Relaxed surfaces of Hf7ZrO16 (P-1)

Miller indices refer to the conventional cell with roughly a = 8.5 Å, b = 8.5 Å, c = 9.6 Å, alpha = 110.8°, beta = 107.8°, gamma = 104.9°. A slab's termination, or an adsorbate's site, needn't be the most stable one. Unless it was free, the lattice is the bulk crystal's, which may come from another functional.

A (11-3) slab with NH3 added as an adsorbate (3 H, 42 Hf, 1 N, 96 O and 6 Zr atoms), relaxed in r2SCAN with the first 48 atoms held:
148
Lattice="13.4719 0 0 6.4581 13.072 0 0 0 23.7904" pbc="T T F"
O 4.803 5.253 6.243
O 8.003 11.772 6.248
O 11.526 5.242 6.255
O 14.754 11.778 6.254
O 8.546 4.395 6.711
O 15.271 4.384 6.696
O 11.788 10.919 6.704
O 18.509 10.936 6.71
O 3.29 1.077 6.793
O 10.028 1.052 6.811
O 6.522 7.591 6.81
O 13.254 7.595 6.808
Zr 9.755 11.888 7.134
O 13.124 3.246 7.229
O 6.39 3.253 7.225
Hf 6.548 5.357 7.172
Hf 13.267 5.351 7.163
O 9.621 9.765 7.192
O 16.357 9.795 7.235
Hf 16.493 11.896 7.164
O 6.998 0.868 7.348
O 16.965 7.419 7.346
O 13.735 0.863 7.363
Hf 1.652 2.45 7.417
Hf 8.384 2.45 7.414
O 10.232 7.394 7.379
Hf 4.881 8.997 7.414
Hf 11.624 8.981 7.409
Zr 3.43 5.348 7.647
Hf 5.076 1.744 7.697
Hf 11.814 1.74 7.702
Hf 10.163 5.343 7.677
Hf 8.306 8.275 7.697
Hf 15.043 8.283 7.7
Hf 6.645 11.883 7.683
Hf 13.389 11.882 7.672
O 3.612 3.179 8.206
O 10.352 3.184 8.194
O 6.849 9.726 8.198
O 13.588 9.727 8.201
O 8.149 6.296 8.403
O 14.885 6.306 8.403
O 11.39 12.843 8.4
O 18.118 12.835 8.41
O 5.34 5.499 8.744
O 12.071 5.493 8.744
O 8.551 12.04 8.736
O 15.29 12.047 8.744
O 1.426 2.694 9.392
O 8.151 2.68 9.386
O 4.665 9.223 9.387
O 11.396 9.225 9.384
O 5.353 2.023 9.758
O 12.095 2.013 9.756
O 8.579 8.544 9.756
O 15.32 8.548 9.756
O 3.156 5.092 10.003
O 9.895 5.113 9.981
O 6.383 11.631 9.99
O 13.118 11.637 9.99
Hf 3.369 2.937 10.289
Zr 10.106 2.928 10.294
Hf 6.606 9.464 10.289
Hf 13.322 9.468 10.305
O 3.185 0.902 10.46
O 9.925 0.891 10.477
Hf 8.369 6.473 10.532
Hf 15.11 6.469 10.525
O 6.415 7.433 10.478
O 13.152 7.43 10.468
Hf 11.6 13.011 10.525
Hf 18.333 12.999 10.532
O 7.051 4.923 10.818
O 13.79 4.923 10.817
Hf 5.095 5.89 10.763
Hf 11.837 5.892 10.76
O 10.278 11.477 10.822
O 17.016 11.457 10.813
Hf 8.325 12.433 10.75
Hf 15.058 12.42 10.76
Hf 6.864 2.893 11.002
Hf 13.606 2.891 10.999
Zr 10.125 9.434 11.027
Hf 16.838 9.419 10.991
O 7.08 0.725 11.307
O 13.814 0.729 11.293
O 10.307 7.248 11.33
O 17.05 7.261 11.289
O 4.885 3.803 11.539
O 11.629 3.808 11.54
O 8.115 10.344 11.536
O 14.858 10.339 11.521
O 2.075 3.121 11.909
O 8.799 3.133 11.912
O 5.309 9.666 11.899
O 12.056 9.658 11.919
O 4.895 0.353 12.541
O 14.861 6.872 12.543
O 11.65 0.323 12.552
O 8.128 6.871 12.55
O 12.058 6.05 12.883
O 5.319 6.055 12.893
O 8.52 12.614 12.868
O 15.285 12.6 12.882
O 6.612 2.632 13.094
O 13.353 2.632 13.093
O 9.865 9.187 13.146
O 16.592 9.177 13.077
Hf 6.812 0.472 13.598
Hf 13.552 0.48 13.599
Hf 5.159 4.075 13.595
Hf 11.895 4.08 13.593
Hf 10.042 7.011 13.616
Zr 16.775 7.011 13.638
Hf 8.366 10.629 13.585
Hf 15.122 10.61 13.57
O 13.208 11.494 13.84
Hf 1.85 3.364 13.88
Hf 8.575 3.374 13.884
O 3.233 4.94 13.928
O 9.968 4.962 13.917
Hf 5.071 9.907 13.871
O 6.452 11.499 13.925
Hf 11.812 9.897 13.985
Hf 3.687 0.46 14.115
O 3.854 2.571 14.106
O 10.573 2.59 14.099
Hf 6.935 7.011 14.13
Hf 13.658 6.996 14.116
O 7.07 9.115 14.076
O 13.822 9.109 14.104
Zr 10.442 0.469 14.152
O 6.946 4.762 14.49
O 13.682 4.763 14.484
O 16.899 11.279 14.498
O 10.086 11.356 14.503
O 1.689 1.424 14.583
O 8.402 1.433 14.593
O 11.67 7.915 14.594
O 4.924 7.976 14.6
O 5.443 0.492 15.047
O 12.195 0.586 15.042
O 8.676 7.116 15.042
O 15.403 7.094 15.049
N 12.055 10.511 16.239
H 12.078 11.532 16.191
H 12.895 10.182 16.701
H 11.262 10.25 16.812

A (11-3) slab with NH3 added as an adsorbate (3 H, 42 Hf, 1 N, 96 O and 6 Zr atoms), relaxed in r2SCAN with the first 48 atoms held:
148
Lattice="13.4719 0 0 6.4581 13.072 0 0 0 23.7904" pbc="T T F"
O 4.803 5.253 6.243
O 8.003 11.772 6.248
O 11.526 5.242 6.255
O 14.754 11.778 6.254
O 8.546 4.395 6.711
O 15.271 4.384 6.696
O 11.788 10.919 6.704
O 18.509 10.936 6.71
O 3.29 1.077 6.793
O 10.028 1.052 6.811
O 6.522 7.591 6.81
O 13.254 7.595 6.808
Zr 9.755 11.888 7.134
O 13.124 3.246 7.229
O 6.39 3.253 7.225
Hf 6.548 5.357 7.172
Hf 13.267 5.351 7.163
O 9.621 9.765 7.192
O 16.357 9.795 7.235
Hf 16.493 11.896 7.164
O 6.998 0.868 7.348
O 16.965 7.419 7.346
O 13.735 0.863 7.363
Hf 1.652 2.45 7.417
Hf 8.384 2.45 7.414
O 10.232 7.394 7.379
Hf 4.881 8.997 7.414
Hf 11.624 8.981 7.409
Zr 3.43 5.348 7.647
Hf 5.076 1.744 7.697
Hf 11.814 1.74 7.702
Hf 10.163 5.343 7.677
Hf 8.306 8.275 7.697
Hf 15.043 8.283 7.7
Hf 6.645 11.883 7.683
Hf 13.389 11.882 7.672
O 3.612 3.179 8.206
O 10.352 3.184 8.194
O 6.849 9.726 8.198
O 13.588 9.727 8.201
O 8.149 6.296 8.403
O 14.885 6.306 8.403
O 11.39 12.843 8.4
O 18.118 12.835 8.41
O 5.34 5.499 8.744
O 12.071 5.493 8.744
O 8.551 12.04 8.736
O 15.29 12.047 8.744
O 1.426 2.674 9.386
O 8.147 2.679 9.387
O 4.661 9.22 9.392
O 11.407 9.218 9.383
O 5.358 2.007 9.758
O 12.09 2.005 9.755
O 8.571 8.546 9.751
O 15.325 8.551 9.76
O 3.158 5.096 9.998
O 9.896 5.11 9.976
O 6.381 11.629 9.987
O 13.125 11.637 9.989
Hf 3.381 2.941 10.297
Zr 10.1 2.928 10.29
Hf 6.596 9.457 10.29
Hf 13.342 9.469 10.291
O 3.197 0.903 10.513
O 9.926 0.887 10.492
Hf 8.37 6.468 10.527
Hf 15.115 6.464 10.529
O 6.415 7.427 10.496
O 13.161 7.442 10.49
Hf 11.607 13.006 10.526
Hf 18.336 12.996 10.536
Hf 8.325 12.428 10.75
O 7.06 4.924 10.817
O 13.781 4.929 10.792
Hf 5.098 5.864 10.778
Hf 11.839 5.894 10.754
O 10.27 11.464 10.784
O 17.012 11.453 10.819
Hf 15.062 12.419 10.764
Hf 6.849 2.897 11.017
Hf 13.602 2.895 10.985
Zr 10.098 9.433 10.994
Hf 16.839 9.413 11.009
O 7.088 0.73 11.321
O 13.818 0.721 11.302
O 3.589 7.253 11.307
O 10.319 7.254 11.306
O 4.89 3.8 11.529
O 11.631 3.816 11.533
O 8.106 10.346 11.535
O 14.854 10.338 11.539
O 8.798 3.14 11.902
O 2.042 3.172 11.864
O 5.307 9.67 11.904
O 12.055 9.703 11.907
O 8.152 6.887 12.537
O 4.949 0.198 12.561
O 11.652 0.306 12.562
O 14.883 6.819 12.557
O 5.312 6.009 12.931
O 12.067 6.069 12.88
O 8.539 12.59 12.881
O 15.26 12.584 12.9
O 6.613 2.628 13.114
O 13.358 2.624 13.083
O 9.864 9.178 13.094
O 16.595 9.167 13.095
Hf 6.83 0.468 13.616
Hf 13.553 0.468 13.612
Hf 11.909 4.087 13.587
Hf 10.061 7.022 13.607
Hf 8.39 10.609 13.591
Hf 15.133 10.609 13.601
Hf 5.174 4.055 13.705
Zr 16.787 6.983 13.654
O 3.791 2.484 13.82
Hf 1.851 3.337 13.838
Hf 8.605 3.388 13.868
O 9.998 4.971 13.91
Hf 5.082 9.899 13.879
Hf 11.829 9.91 13.88
O 6.469 11.492 13.938
O 3.239 4.903 14.027
O 13.819 9.096 14.041
O 13.22 11.494 14.021
Hf 3.692 0.441 14.086
O 10.595 2.59 14.092
Hf 6.964 7.001 14.115
Hf 13.666 6.991 14.119
O 7.084 9.113 14.066
Zr 10.449 0.47 14.162
O 7.08 4.804 14.433
O 13.675 4.768 14.482
O 10.172 11.297 14.492
O 16.914 11.277 14.503
O 1.684 1.414 14.603
O 8.417 1.442 14.602
O 4.942 7.964 14.597
O 11.668 7.968 14.583
O 5.428 0.661 15.046
O 8.702 7.135 15.032
O 12.196 0.583 15.052
O 15.408 7.105 15.055
H 5.396 2.376 15.867
N 5.235 3.395 15.954
H 4.372 3.515 16.472
H 5.989 3.803 16.493

A (11-3) slab (42 Hf, 96 O and 6 Zr atoms), relaxed in r2SCAN with the first 48 atoms held:
144
Lattice="13.4719 0 0 6.4581 13.072 0 0 0 23.7904" pbc="T T F"
O 4.803 5.253 6.243
O 8.003 11.772 6.248
O 11.526 5.242 6.255
O 14.754 11.778 6.254
O 8.546 4.395 6.711
O 15.271 4.384 6.696
O 11.788 10.919 6.704
O 18.509 10.936 6.71
O 3.29 1.077 6.793
O 10.028 1.052 6.811
O 6.522 7.591 6.81
O 13.254 7.595 6.808
Zr 9.755 11.888 7.134
O 13.124 3.246 7.229
O 6.39 3.253 7.225
Hf 6.548 5.357 7.172
Hf 13.267 5.351 7.163
O 9.621 9.765 7.192
O 16.357 9.795 7.235
Hf 16.493 11.896 7.164
O 6.998 0.868 7.348
O 16.965 7.419 7.346
O 13.735 0.863 7.363
Hf 1.652 2.45 7.417
Hf 8.384 2.45 7.414
O 10.232 7.394 7.379
Hf 4.881 8.997 7.414
Hf 11.624 8.981 7.409
Zr 3.43 5.348 7.647
Hf 5.076 1.744 7.697
Hf 11.814 1.74 7.702
Hf 10.163 5.343 7.677
Hf 8.306 8.275 7.697
Hf 15.043 8.283 7.7
Hf 6.645 11.883 7.683
Hf 13.389 11.882 7.672
O 3.612 3.179 8.206
O 10.352 3.184 8.194
O 6.849 9.726 8.198
O 13.588 9.727 8.201
O 8.149 6.296 8.403
O 14.885 6.306 8.403
O 11.39 12.843 8.4
O 18.118 12.835 8.41
O 5.34 5.499 8.744
O 12.071 5.493 8.744
O 8.551 12.04 8.736
O 15.29 12.047 8.744
O 1.427 2.686 9.392
O 8.155 2.677 9.386
O 4.661 9.223 9.389
O 11.402 9.221 9.382
O 5.352 2.019 9.758
O 12.097 2.01 9.759
O 8.572 8.544 9.752
O 15.318 8.553 9.756
O 3.156 5.093 10.003
O 9.895 5.108 9.979
O 6.382 11.632 9.988
O 13.119 11.631 9.991
Hf 3.37 2.936 10.29
Zr 10.108 2.927 10.295
Hf 6.597 9.465 10.29
Hf 13.338 9.468 10.29
O 3.191 0.901 10.479
O 9.927 0.889 10.488
Hf 8.368 6.465 10.532
Hf 15.111 6.467 10.529
O 6.416 7.433 10.482
O 13.154 7.436 10.48
Hf 11.603 13.01 10.528
Hf 18.335 12.998 10.536
O 7.05 4.92 10.812
O 13.789 4.923 10.811
Hf 5.094 5.889 10.763
Hf 11.838 5.891 10.759
O 10.277 11.468 10.806
O 17.013 11.456 10.813
Hf 8.328 12.43 10.756
Hf 15.059 12.418 10.765
Hf 6.866 2.888 11.002
Hf 13.608 2.891 11.003
Zr 10.097 9.429 10.997
Hf 16.835 9.42 11.002
O 7.085 0.725 11.302
O 13.822 0.724 11.303
O 10.31 7.249 11.314
O 17.049 7.263 11.289
O 4.886 3.803 11.536
O 11.632 3.812 11.541
O 8.108 10.347 11.534
O 14.852 10.337 11.534
O 2.072 3.134 11.904
O 8.802 3.138 11.91
O 5.305 9.673 11.9
O 12.05 9.68 11.906
O 4.914 0.304 12.549
O 8.135 6.856 12.548
O 14.866 6.852 12.55
O 11.656 0.308 12.558
O 5.319 6.049 12.889
O 12.055 6.059 12.888
O 8.541 12.593 12.883
O 15.271 12.584 12.891
O 6.617 2.629 13.091
O 13.357 2.629 13.094
O 9.853 9.173 13.099
O 16.593 9.177 13.086
Hf 6.816 0.473 13.621
Hf 13.561 0.472 13.609
Hf 5.162 4.073 13.593
Hf 11.899 4.081 13.595
Hf 10.043 7.012 13.615
Zr 16.776 7.007 13.646
Hf 8.39 10.616 13.591
Hf 15.128 10.612 13.596
Hf 1.853 3.359 13.878
Hf 8.581 3.375 13.883
O 9.974 4.961 13.921
Hf 5.081 9.906 13.876
Hf 11.821 9.905 13.878
O 6.471 11.492 13.939
O 13.208 11.487 13.949
O 3.241 4.937 13.952
Hf 3.711 0.458 14.128
O 3.847 2.56 14.053
O 10.582 2.589 14.09
Hf 6.938 7.004 14.129
Hf 13.657 6.997 14.12
O 7.08 9.107 14.054
O 13.814 9.101 14.064
Zr 10.45 0.467 14.158
O 6.951 4.76 14.485
O 13.683 4.766 14.482
O 10.175 11.305 14.483
O 16.913 11.279 14.499
O 1.696 1.42 14.584
O 8.417 1.436 14.588
O 4.934 7.972 14.596
O 11.659 7.96 14.581
O 5.451 0.581 15.038
O 12.201 0.588 15.044
O 8.679 7.116 15.037
O 15.403 7.106 15.048
